Relaxed crystal structures

CsAgO (I4/mmm), relaxed in PBE:
{"group": "I4/mmm", "cell": {"a": 10.418, "c": 6.297}, "sites": [["Cs", "8i", 0.3075, 0, 0], ["Ag", "8h", 0.3592, 0.3592, 0], ["O", "8j", 0.2188, 0.5, 0]]}

AgScO2 (R-3m), relaxed in PBE:
{"group": "R-3m", "cell": {"a": 3.236, "c": 18.681}, "sites": [["Ag", "3a", 0, 0, 0], ["Sc", "3b", 0, 0, 0.5], ["O", "6c", 0, 0, 0.1119]]}

AgTaO3 (R3c), relaxed in PBE:
{"group": "R3c", "cell": {"a": 5.568, "c": 13.93}, "sites": [["Ag", "6a", 0, 0, 0.262], ["Ta", "6a", 0, 0, 0.0147], ["O", "18b", 0.5579, 0.0009, 0.2584]]}

AgYO2 (R-3m), relaxed in PBE:
{"group": "R-3m", "cell": {"a": 3.533, "c": 18.682}, "sites": [["Ag", "3a", 0, 0, 0], ["Y", "3b", 0, 0, 0.5], ["O", "6c", 0, 0, 0.1109]]}

AgLaO2 (R-3m), relaxed in PBE:
{"group": "R-3m", "cell": {"a": 3.841, "c": 18.536}, "sites": [["Ag", "3a", 0, 0, 0], ["La", "3b", 0, 0, 0.5], ["O", "6c", 0, 0, 0.1108]]}

AgLaO2 (P63/mmc), relaxed in PBE:
{"group": "P6_3/mmc", "cell": {"a": 3.84, "c": 12.36}, "sites": [["Ag", "2c", "1/3", "2/3", 0.25], ["La", "2a", 0, 0, 0], ["O", "4f", "1/3", "2/3", 0.0839]]}

Ag2BaO2 (I41/amd), relaxed in PBE:
{"group": "I4_1/amd", "origin": 2, "cell": {"a": 5.989, "c": 10.748}, "sites": [["Ba", "4a", 0, 0.75, 0.125], ["Ag", "8d", 0, 0, 0.5], ["O", "8e", 0, 0.25, 0.6354]]}

Ag2WO4 (Fd-3m), relaxed in PBE:
{"group": "Fd-3m", "origin": 2, "cell": {"a": 9.485}, "sites": [["W", "8a", 0.125, 0.125, 0.125], ["Ag", "16d", 0.5, 0.5, 0.5], ["O", "32e", 0.2345, 0.2345, 0.2345]]}
